Relaxed surfaces of PtGe2 (Pnnm)

Miller indices refer to the conventional cell with roughly a = 5.8 Å, b = 6.2 Å, c = 2.9 Å. A slab's termination, or an adsorbate's site, needn't be the most stable one. Unless it was free, the lattice is the bulk crystal's, which may come from another functional.

A (101) slab with O added as an adsorbate (12 Ge, 1 O and 6 Pt atoms), relaxed in RPBE with the first 10 atoms held:
19
Lattice="6.3209 0 0 0 6.5892 0 0 0 20.5011" pbc="T T F"
Ge 4.005 2.078 6.141
Ge 5.476 5.372 6.141
Pt 6.276 1.113 6.43
Pt 3.205 4.407 6.43
Ge 2.292 0.173 6.503
Ge 0.869 3.468 6.503
Ge 5.485 0.406 8.742
Ge 3.997 3.701 8.742
Pt 0 2.772 9.001
Pt 3.16 6.067 9.001
Ge 2.341 1.855 9.305
Ge 0.849 5.123 9.267
Ge 5.442 1.916 11.424
Pt 3.13 0.985 11.58
Pt 0.079 4.245 11.564
Ge 0.862 0.007 11.765
Ge 4.213 5.351 11.896
Ge 2.111 3.094 12.296
O 3.263 4.271 13.048

A (101) slab (12 Ge and 6 Pt atoms), relaxed in RPBE with the first 10 atoms held:
18
Lattice="6.3209 0 0 0 6.5892 0 0 0 20.5011" pbc="T T F"
Ge 4.005 2.078 6.141
Ge 5.476 5.372 6.141
Pt 6.276 1.113 6.43
Pt 3.205 4.407 6.43
Ge 2.292 0.173 6.503
Ge 0.869 3.468 6.503
Ge 5.485 0.406 8.742
Ge 3.997 3.701 8.742
Pt 0 2.772 9.001
Pt 3.16 6.067 9.001
Ge 2.339 1.843 9.273
Ge 0.823 5.139 9.276
Ge 5.462 1.966 11.487
Ge 4.03 5.26 11.493
Pt 3.122 1.026 11.564
Pt 0.048 4.321 11.57
Ge 0.85 0.05 11.877
Ge 2.317 3.344 11.861
